Relaxed structures: Cmc21 HfGeTe4(010) on P63/m Si3N4(10-10)

2 cells of HfGeTe4(010) on 4 of Si3N4(10-10), with [100] along [1-213]; the film is strained by +2.2% and −1.8% in the plane and +0.1% along its normal. The learned potential PET-MAD placed the film on the substrate, for up to three pairs of terminations. DFT then relaxed up to 6 Å on each side of the interface, with the rest of the substrate held and the rest of the film rigid, and the same atoms of each slab alone.

The interface (12 Ge, 12 Hf, 96 N, 72 Si and 48 Te atoms), relaxed in r2SCAN+rVV10:
240
Lattice="2.9027 7.5971 0 -8.7082 7.5971 0 0 0 57.6" pbc="T T F"
N -3.626 3.792 7.039
N -0.723 3.792 7.039
N -6.529 11.389 7.039
N -3.626 11.389 7.039
N -6.533 6.566 7.157
N -3.63 6.566 7.157
N -0.727 6.566 7.157
N 2.176 6.566 7.157
Si -7.984 7.366 7.218
Si -5.082 7.366 7.218
Si -2.179 7.366 7.218
Si 0.724 7.366 7.218
N -7.983 8.987 7.34
N -5.08 8.987 7.34
N -2.178 8.987 7.34
N 0.725 8.987 7.34
Si -0.726 2.332 7.745
Si -6.531 9.929 7.745
Si -3.629 9.929 7.745
Si -0.726 9.929 7.745
Si -3.628 5.009 8.113
Si -0.725 5.009 8.113
Si -6.53 12.606 8.113
Si -3.628 12.606 8.113
N -5.079 5.274 9.068
N -2.177 5.274 9.068
N 0.726 5.274 9.068
N -5.079 12.871 9.068
N -0.725 2.349 9.502
N -6.531 9.946 9.502
N -3.628 9.946 9.502
N -0.725 9.946 9.502
Si -2.177 2.409 10.444
Si 0.726 2.409 10.444
Si -5.079 10.006 10.444
Si -2.177 10.006 10.444
Si -5.081 5.399 10.805
Si -2.179 5.399 10.805
Si 0.724 5.399 10.805
Si -5.081 12.996 10.805
N -6.533 6.233 11.247
N -3.63 6.233 11.247
N -0.728 6.233 11.247
N 2.175 6.233 11.247
N -2.177 3.803 11.469
N 0.725 3.803 11.469
N -7.983 8.612 11.463
N -5.08 8.612 11.463
N -2.177 8.612 11.463
N 0.725 8.612 11.463
N -5.08 11.4 11.469
N -2.177 11.4 11.469
Si -6.531 7.812 11.956
Si -3.628 7.812 11.956
Si -0.726 7.812 11.956
Si 2.177 7.812 11.956
Si -2.177 3.583 13.191
Si 0.726 3.583 13.191
Si -5.08 11.18 13.191
Si -2.177 11.18 13.191
N -0.726 2.776 13.691
N -6.531 7.597 13.67
N -3.628 7.597 13.67
N -0.726 7.597 13.67
N 2.177 7.597 13.67
N -6.531 10.373 13.691
N -3.628 10.373 13.691
N -0.726 10.373 13.691
N -5.08 5.169 13.892
N -2.177 5.169 13.892
N 0.726 5.169 13.892
N -5.08 12.766 13.892
Si -6.531 6.005 14.341
Si -3.628 6.005 14.341
Si -0.726 6.005 14.341
Si 2.177 6.005 14.341
Si -0.726 1.377 14.713
Si -6.531 8.974 14.713
Si -3.628 8.974 14.713
Si -0.726 8.974 14.713
N -7.983 9.003 15.662
N -5.08 9.003 15.662
N -2.177 9.003 15.662
N 0.726 9.003 15.662
N -6.531 6.191 16.064
N -3.628 6.191 16.064
N -0.726 6.191 16.064
N 2.177 6.191 16.064
Si -5.08 6.22 17.013
Si -2.177 6.22 17.013
Si 0.726 6.22 17.013
Si -5.08 13.817 17.013
Si -7.983 9.189 17.385
Si -5.08 9.189 17.385
Si -2.177 9.189 17.385
Si 0.726 9.189 17.385
N -0.726 2.428 17.834
N -6.531 10.025 17.834
N -3.628 10.025 17.834
N -0.726 10.025 17.834
N -5.08 4.821 18.036
N -2.177 4.821 18.036
N 0.726 4.821 18.036
N -5.08 12.418 18.036
N -7.983 7.597 18.056
N -5.08 7.597 18.056
N -2.177 7.597 18.056
N 0.726 7.597 18.056
Si -3.628 4.014 18.535
Si -0.726 4.014 18.535
Si -6.531 11.611 18.535
Si -3.628 11.611 18.535
Si -7.983 7.382 19.771
Si -5.08 7.382 19.771
Si -2.177 7.382 19.771
Si 0.726 7.382 19.771
N -3.63 3.797 20.242
N -3.634 11.398 20.244
N -0.723 3.79 20.261
N -6.53 6.577 20.266
N -3.628 6.575 20.273
N -0.727 6.577 20.262
N 2.176 6.576 20.259
N -6.528 11.388 20.265
N -7.981 8.961 20.485
N -5.08 8.963 20.475
N -2.179 8.969 20.467
N 0.731 8.966 20.465
Si -0.723 2.195 20.933
Si -6.528 9.792 20.95
Si -3.634 9.807 20.913
Si -0.72 9.8 20.9
Si -3.625 5.17 21.284
Si -0.71 5.184 21.288
Si -6.533 12.784 21.294
Si -3.648 12.775 21.285
N -5.091 5.199 22.227
N -2.167 5.195 22.228
N 0.731 5.237 22.236
N -5.086 12.857 22.241
N -3.639 10.024 22.627
N -0.707 9.997 22.614
N -0.729 2.297 22.686
N -6.523 9.889 22.693
Si -2.178 10.059 23.531
Si -2.196 2.481 23.603
Si 0.735 2.567 23.658
Si -5.055 10.149 23.656
Si -5.072 5.339 23.944
Si -2.162 5.35 23.953
Si 0.7 5.271 24.006
Si -5.088 12.849 24.006
N -6.525 6.2 24.405
N -3.638 6.205 24.357
N -0.723 6.205 24.39
N 2.172 6.193 24.412
N -2.17 8.586 24.403
Si 2.154 7.821 24.543
Si -6.506 7.835 24.562
N -7.984 8.608 24.62
N -5.043 8.61 24.619
N 0.69 8.609 24.638
N -2.112 11.382 24.638
N -2.258 3.802 24.655
N 0.676 3.801 24.692
N -5.022 11.391 24.698
Si -3.578 7.794 24.952
Si -0.791 7.769 25.043
Te -3.699 3.623 26.224
Te -2.387 7.429 27.172
Te -3.259 11.692 28.169
Te -1.105 4.352 28.625
Te -5.128 8.027 28.598
Te 0.417 8.316 28.722
Hf -3.843 5.526 29.185
Hf -2.446 9.258 29.337
Ge -0.036 6.192 30.4
Te -6.774 10.874 30.407
Te -5.335 14.652 30.415
Ge -1.428 2.426 30.5
Ge -5.825 6.18 31.111
Ge -4.405 9.977 31.177
Te -0.925 10.932 31.227
Te -2.413 7.05 31.266
Hf 0.464 1.651 32.396
Hf 1.914 5.438 32.398
Te -5.464 8.201 32.902
Te -4.013 11.999 32.902
Te -0.753 4.282 33.19
Te 0.699 8.081 33.19
Te -7.232 11.03 34.544
Te -5.781 14.829 34.544
Te -3.607 5.324 35.171
Te -2.156 9.122 35.171
Te -5.828 6.197 36.525
Te -4.376 9.995 36.525
Te -1.836 2.491 36.817
Te -0.385 6.289 36.817
Hf -3.177 7.333 37.32
Hf -1.726 11.132 37.32
Ge -0.737 4.265 38.55
Ge 0.715 8.064 38.55
Te -7.488 8.944 38.513
Te -6.037 12.742 38.513
Te -3.139 5.144 39.307
Ge -5.084 8.077 39.27
Te -1.688 8.943 39.307
Ge -3.633 11.876 39.27
Hf 1.176 3.537 40.497
Hf 2.627 7.335 40.497
Te -6.19 6.302 41.003
Te -4.739 10.1 41.003
Te -1.479 2.383 41.291
Te -0.027 6.181 41.291
Te -7.958 9.131 42.645
Te -6.506 12.929 42.645
Te -2.882 7.223 43.272
Te -1.43 11.021 43.272
Te -5.102 8.096 44.626
Te -3.651 11.894 44.626
Te -1.11 4.39 44.918
Te 0.341 8.189 44.918
Hf -3.902 5.434 45.421
Hf -2.451 9.233 45.421
Ge -1.463 2.35 46.64
Ge -0.012 6.149 46.64
Te -6.754 10.843 46.584
Te -5.302 14.641 46.584
Ge -5.809 6.164 47.364
Te -2.403 7.045 47.408
Ge -4.358 9.963 47.364
Te -0.952 10.844 47.408
Hf 0.446 1.645 48.57
Hf 1.897 5.444 48.57
Te -5.44 8.193 49.105
Te -3.989 11.992 49.105
Te -0.755 4.274 49.422
Te 0.696 8.072 49.422
Te -7.192 11.014 50.681
Te -5.741 14.812 50.681

The strained slab of Cmc21 HfGeTe4(010) alone (12 Ge, 12 Hf and 48 Te atoms), relaxed in r2SCAN+rVV10:
72
Lattice="2.9027 7.5971 0 -8.7082 7.5971 0 0 0 38.4" pbc="T T F"
Te -2.844 7.197 7.404
Te -1.392 10.996 7.404
Te -5.105 8.046 8.676
Te -3.654 11.845 8.677
Te -1.101 4.358 8.984
Te 0.351 8.156 8.984
Hf -3.909 5.421 9.524
Hf -2.458 9.219 9.524
Ge -1.449 2.318 10.72
Ge 0.003 6.117 10.72
Te -6.756 10.825 10.702
Te -5.305 14.624 10.702
Ge -5.809 6.125 11.462
Te -2.392 7.023 11.5
Ge -4.357 9.924 11.462
Te -0.941 10.822 11.5
Hf 0.456 1.615 12.683
Hf 1.907 5.413 12.683
Te -5.456 8.165 13.189
Te -4.005 11.964 13.189
Te -0.745 4.247 13.478
Te 0.707 8.045 13.478
Te -7.224 10.994 14.832
Te -5.772 14.793 14.832
Te -3.599 5.288 15.458
Te -2.148 9.087 15.458
Te -5.819 6.161 16.812
Te -4.368 9.96 16.812
Te -1.828 2.455 17.104
Te -0.376 6.254 17.104
Hf -3.169 7.298 17.607
Hf -1.717 11.096 17.607
Ge -0.728 4.23 18.838
Ge 0.723 8.028 18.838
Te -7.48 8.908 18.8
Te -6.028 12.707 18.8
Te -3.131 5.109 19.595
Ge -5.076 8.042 19.558
Te -1.679 8.908 19.595
Ge -3.624 11.84 19.558
Hf 1.184 3.501 20.785
Hf 2.636 7.3 20.785
Te -6.182 6.266 21.291
Te -4.73 10.065 21.291
Te -1.47 2.347 21.579
Te -0.019 6.146 21.579
Te -7.949 9.095 22.933
Te -6.498 12.894 22.933
Te -2.873 7.188 23.56
Te -1.422 10.986 23.56
Te -5.094 8.06 24.914
Te -3.642 11.859 24.914
Te -1.102 4.355 25.205
Te 0.35 8.153 25.205
Hf -3.894 5.399 25.709
Hf -2.443 9.197 25.709
Ge -1.455 2.315 26.928
Ge -0.003 6.114 26.928
Te -6.745 10.807 26.872
Te -5.294 14.606 26.872
Ge -5.801 6.128 27.651
Te -2.395 7.01 27.695
Ge -4.349 9.927 27.651
Te -0.944 10.809 27.695
Hf 0.454 1.61 28.858
Hf 1.905 5.408 28.858
Te -5.432 8.158 29.392
Te -3.981 11.956 29.392
Te -0.747 4.238 29.709
Te 0.705 8.037 29.709
Te -7.184 10.978 30.968
Te -5.732 14.777 30.968
